Relaxed structures from a DFT study of a free-standing (-111) film of 6 cation layers cut from monoclinic (P21/c) HfO2; bare, doped with 1 Zr for Hf per 44 Å² cell

They can include metastable forms, forms that only their symmetry keeps from distorting, and reference structures, such as a clean host or a free molecule. Many lattices were held, and may come from another functional. Learned potentials proposed many of the starting structures, and made any amorphous part.

A film (23 Hf, 48 O and 1 Zr atoms), relaxed in r2SCAN+rVV10:
72
Lattice="6.6928 0 0 3.2212 6.5086 0 0 0 32.2" pbc="T T F"
O 8.476 4.32 7.01
O 5.521 3.468 7.447
O 0.294 0.124 7.564
O 3.377 2.296 7.909
Hf 3.539 4.408 7.898
Hf 5.365 1.524 8.168
O 7.223 6.446 8.194
Hf 7.124 4.391 8.441
Hf 2.073 0.816 8.457
O 7.312 2.256 8.948
O 5.13 5.342 9.158
O 2.358 4.488 9.503
O 5.116 1.83 10.127
O 2.355 1.098 10.506
O 6.865 4.182 10.737
Hf 7.069 2.018 11.05
O 3.409 6.483 11.17
Hf 5.354 5.556 11.279
Hf 8.808 4.924 11.48
O 4.059 4.022 11.628
Hf 3.846 2.003 11.753
O 7.309 6.339 12.039
O 1.888 2.898 12.261
O 5.773 2.116 12.623
O 5.141 6.018 13.288
O 9.044 5.198 13.661
O 3.614 1.784 13.883
Hf 7.07 6.105 14.178
O 6.873 4.077 14.293
Hf 2.118 3.197 14.448
Hf 5.581 2.527 14.622
O 0.827 1.642 14.764
Hf 3.853 6.119 14.866
O 4.086 3.938 15.182
O 5.349 0.52 15.391
O 5.788 6.21 15.766
O 1.913 3.634 16.43
O 5.823 2.816 16.804
O 3.615 5.905 17.013
Hf 3.848 3.724 17.33
O 3.652 1.693 17.43
Hf 5.592 0.808 17.572
Hf 2.362 0.138 17.748
O 7.522 5.766 17.904
Hf 7.323 3.738 18.018
O 0.866 1.551 18.311
O 5.35 4.645 18.535
O 2.561 3.823 18.909
O 5.399 1.224 19.57
O 2.592 0.437 19.934
O 7.083 3.506 20.157
Hf 7.325 1.333 20.443
O 3.643 5.822 20.567
Hf 5.586 4.922 20.717
Hf 2.347 4.287 20.916
O 4.292 3.364 21.032
Hf 4.102 1.321 21.142
O 7.532 5.665 21.452
O 2.122 2.238 21.687
O 6.057 1.502 22.069
O 5.351 5.36 22.696
O 2.559 4.502 23.04
O 3.853 1.08 23.236
Hf 2.403 2.521 23.739
Hf 7.283 5.455 23.737
Hf 5.798 1.82 24.029
O 7.161 3.406 23.991
O 1.101 1.063 24.32
Zr 4.175 5.446 24.327
O 4.182 3.185 24.644
O 8.856 6.393 24.752
O 5.933 5.532 25.19

A film (23 Hf, 48 O and 1 Zr atoms), relaxed in r2SCAN+rVV10:
72
Lattice="6.6928 0 0 3.2212 6.5086 0 0 0 32.2" pbc="T T F"
O 8.487 4.313 7.01
O 5.531 3.463 7.449
O 0.305 0.119 7.565
O 3.388 2.292 7.913
Hf 3.55 4.403 7.899
Hf 5.375 1.519 8.17
O 7.233 6.441 8.193
Hf 7.135 4.386 8.442
Hf 2.085 0.81 8.458
O 7.324 2.251 8.949
O 5.142 5.336 9.159
O 2.368 4.485 9.504
O 5.127 1.822 10.128
O 2.367 1.092 10.507
O 6.876 4.176 10.738
Hf 7.081 2.012 11.051
O 3.421 6.477 11.173
Hf 5.365 5.55 11.28
Hf 8.819 4.918 11.481
O 4.07 4.015 11.627
Hf 3.858 1.997 11.755
O 7.321 6.333 12.041
O 1.899 2.892 12.262
O 5.785 2.111 12.624
O 5.153 6.008 13.289
O 9.056 5.191 13.662
O 3.626 1.776 13.884
Hf 7.082 6.098 14.179
O 6.885 4.07 14.297
Hf 2.129 3.19 14.448
Hf 5.593 2.518 14.624
O 0.839 1.634 14.762
Hf 3.865 6.111 14.867
O 4.099 3.93 15.183
O 5.361 0.511 15.393
O 5.8 6.205 15.767
O 1.926 3.622 16.43
O 5.836 2.805 16.805
O 3.627 5.896 17.014
Hf 3.861 3.715 17.33
O 3.666 1.684 17.436
Hf 5.605 0.799 17.575
Hf 2.375 0.128 17.749
O 7.533 5.756 17.901
Hf 7.336 3.729 18.018
O 0.878 1.541 18.314
O 5.363 4.635 18.535
O 2.572 3.819 18.907
O 5.412 1.205 19.575
O 2.605 0.426 19.938
O 7.097 3.493 20.158
Hf 7.34 1.321 20.444
O 3.657 5.811 20.572
Hf 5.599 4.908 20.717
Hf 2.36 4.276 20.917
O 4.304 3.347 21.023
Hf 4.117 1.306 21.149
O 7.539 5.651 21.46
O 2.137 2.227 21.691
O 6.07 1.493 22.073
O 5.358 5.322 22.698
O 2.584 4.493 23.031
O 3.866 1.064 23.254
Hf 2.417 2.51 23.743
Hf 7.282 5.44 23.757
Zr 5.822 1.798 24.05
O 7.199 3.389 24.024
O 1.126 1.017 24.289
Hf 4.174 5.415 24.303
O 4.167 3.212 24.658
O 8.89 6.347 24.761
O 5.933 5.507 25.19

A film (23 Hf, 48 O and 1 Zr atoms), relaxed in r2SCAN+rVV10:
72
Lattice="6.6928 0 0 3.2212 6.5086 0 0 0 32.2" pbc="T T F"
O 8.473 4.323 7.003
O 5.518 3.471 7.44
O 0.292 0.128 7.557
O 3.375 2.299 7.9
Hf 3.536 4.411 7.891
Hf 5.362 1.527 8.161
O 7.22 6.449 8.188
Hf 2.071 0.819 8.45
Hf 7.122 4.394 8.434
O 7.31 2.259 8.941
O 5.128 5.345 9.151
O 2.356 4.491 9.497
O 5.113 1.834 10.12
O 2.353 1.101 10.499
O 6.863 4.185 10.731
Hf 7.067 2.021 11.043
O 3.407 6.487 11.163
Hf 5.352 5.56 11.272
Hf 8.806 4.927 11.473
O 4.057 4.025 11.621
Hf 3.844 2.007 11.746
O 7.307 6.342 12.032
O 1.886 2.901 12.254
O 5.771 2.119 12.616
O 5.139 6.02 13.281
O 9.042 5.201 13.654
O 3.612 1.787 13.877
Hf 7.068 6.108 14.171
O 6.871 4.08 14.288
Hf 2.115 3.2 14.441
Hf 5.579 2.529 14.616
O 0.825 1.644 14.756
Hf 3.851 6.121 14.859
O 4.084 3.94 15.175
O 5.347 0.522 15.384
O 5.786 6.213 15.759
O 1.911 3.634 16.423
O 5.821 2.818 16.797
O 3.613 5.907 17.006
Hf 3.846 3.726 17.323
O 3.651 1.695 17.426
Hf 5.59 0.81 17.565
Hf 2.361 0.139 17.741
O 7.519 5.767 17.893
Hf 7.321 3.74 18.011
O 0.864 1.552 18.303
O 5.348 4.647 18.529
O 2.557 3.83 18.901
O 5.399 1.219 19.565
O 2.589 0.439 19.927
O 7.082 3.502 20.149
Hf 7.326 1.332 20.434
O 3.641 5.822 20.563
Hf 5.585 4.92 20.709
Hf 2.345 4.288 20.909
O 4.29 3.36 21.016
Hf 4.104 1.316 21.137
O 7.525 5.663 21.439
O 2.123 2.238 21.684
O 6.059 1.506 22.063
O 5.331 5.345 22.69
O 2.573 4.496 23.035
O 3.866 1.088 23.24
Hf 2.408 2.513 23.732
Zr 7.258 5.447 23.782
Hf 5.81 1.807 24.022
O 7.173 3.381 24.023
O 1.109 1.025 24.267
Hf 4.143 5.427 24.287
O 4.182 3.208 24.634
O 8.882 6.383 24.764
O 5.902 5.512 25.197

A bulk crystal (ZrO2), relaxed in r2SCAN+rVV10 with the lattice free:
{"group": "P2_1/c", "cell": {"a": 5.13, "b": 5.234, "c": 5.291, "beta": 99.13}, "sites": [["O", "4e", 0.074, 0.1572, 0.8361], ["O", "4e", 0.448, 0.7416, 0.9804], ["Zr", "4e", 0.2766, 0.0412, 0.2098]]}

A film (23 Hf, 48 O and 1 Zr atoms), relaxed in r2SCAN+rVV10:
72
Lattice="6.6928 0 0 3.2212 6.5086 0 0 0 32.2" pbc="T T F"
O 8.466 4.317 7.006
O 5.511 3.466 7.443
O 0.285 0.123 7.56
O 3.368 2.294 7.905
Hf 3.529 4.407 7.894
Hf 5.355 1.522 8.164
O 7.213 6.444 8.19
Hf 7.114 4.389 8.437
Hf 2.064 0.814 8.453
O 7.303 2.254 8.944
O 5.121 5.34 9.154
O 2.348 4.486 9.499
O 5.106 1.828 10.122
O 2.346 1.096 10.502
O 6.855 4.179 10.733
Hf 7.059 2.015 11.046
O 3.399 6.48 11.166
Hf 5.344 5.554 11.275
Hf 8.798 4.921 11.476
O 4.049 4.019 11.624
Hf 3.837 2 11.749
O 7.299 6.336 12.035
O 1.878 2.895 12.257
O 5.763 2.112 12.619
O 5.131 6.014 13.283
O 9.033 5.195 13.656
O 3.604 1.78 13.879
Hf 7.06 6.101 14.173
O 6.862 4.073 14.288
Hf 2.107 3.193 14.442
Hf 5.57 2.522 14.618
O 0.817 1.638 14.759
Hf 3.842 6.115 14.861
O 4.076 3.934 15.177
O 5.338 0.515 15.387
O 5.778 6.206 15.762
O 1.901 3.631 16.424
O 5.813 2.809 16.797
O 3.602 5.902 17.008
Hf 3.837 3.719 17.323
O 3.64 1.688 17.423
Hf 5.58 0.804 17.569
Hf 2.35 0.133 17.742
O 7.511 5.763 17.904
Hf 7.314 3.733 18.01
O 0.851 1.545 18.307
O 5.341 4.639 18.518
O 2.553 3.822 18.904
O 5.383 1.225 19.57
O 2.578 0.444 19.929
O 7.084 3.495 20.149
Hf 7.312 1.328 20.439
O 3.616 5.821 20.564
Zr 5.572 4.91 20.723
Hf 2.331 4.281 20.916
O 4.267 3.354 21.036
Hf 4.088 1.308 21.146
O 7.522 5.663 21.466
O 2.107 2.23 21.695
O 6.043 1.506 22.069
O 5.325 5.368 22.703
O 2.558 4.501 23.041
O 3.847 1.078 23.251
Hf 2.392 2.518 23.74
Hf 7.256 5.454 23.763
Hf 5.794 1.812 24.028
O 7.154 3.399 23.996
O 1.087 1.041 24.298
Hf 4.145 5.435 24.308
O 4.173 3.21 24.634
O 8.859 6.375 24.755
O 5.904 5.522 25.194

A film (23 Hf, 48 O and 1 Zr atoms), relaxed in r2SCAN+rVV10:
72
Lattice="6.6928 0 0 3.2212 6.5086 0 0 0 32.2" pbc="T T F"
O 8.47 4.319 7.006
O 5.515 3.469 7.444
O 0.288 0.125 7.561
O 3.371 2.298 7.909
Hf 3.533 4.409 7.895
Hf 5.359 1.525 8.165
O 7.216 6.447 8.188
Hf 7.119 4.392 8.437
Hf 2.068 0.816 8.454
O 7.307 2.257 8.945
O 5.125 5.343 9.155
O 2.351 4.492 9.5
O 5.11 1.829 10.124
O 2.35 1.098 10.503
O 6.859 4.181 10.734
Hf 7.064 2.018 11.047
O 3.404 6.483 11.169
Hf 5.348 5.556 11.276
Hf 8.802 4.924 11.477
O 4.053 4.021 11.624
Hf 3.84 2.003 11.751
O 7.303 6.339 12.036
O 1.882 2.898 12.258
O 5.767 2.116 12.62
O 5.136 6.016 13.285
O 9.036 5.199 13.658
O 3.608 1.78 13.88
Hf 7.065 6.104 14.176
O 6.866 4.075 14.289
Hf 2.111 3.197 14.443
Hf 5.576 2.524 14.618
O 0.822 1.639 14.754
Hf 3.848 6.118 14.862
O 4.079 3.936 15.17
O 5.343 0.518 15.39
O 5.783 6.204 15.767
O 1.896 3.627 16.426
O 5.827 2.806 16.802
O 3.613 5.917 17.01
Zr 3.842 3.715 17.336
O 3.647 1.679 17.429
Hf 5.59 0.803 17.573
Hf 2.357 0.132 17.75
O 7.521 5.761 17.903
Hf 7.317 3.735 18.021
O 0.863 1.548 18.32
O 5.355 4.648 18.545
O 2.547 3.819 18.917
O 5.392 1.219 19.574
O 2.587 0.434 19.941
O 7.076 3.501 20.167
Hf 7.321 1.329 20.446
O 3.635 5.818 20.571
Hf 5.581 4.918 20.724
Hf 2.339 4.285 20.927
O 4.284 3.359 21.031
Hf 4.098 1.316 21.15
O 7.522 5.66 21.467
O 2.118 2.234 21.696
O 6.05 1.501 22.074
O 5.336 5.352 22.7
O 2.564 4.498 23.045
O 3.854 1.076 23.254
Hf 2.399 2.515 23.745
Hf 7.262 5.45 23.762
Hf 5.802 1.808 24.033
O 7.164 3.395 24.007
O 1.096 1.035 24.293
Hf 4.155 5.431 24.305
O 4.179 3.207 24.638
O 8.867 6.372 24.755
O 5.911 5.522 25.194
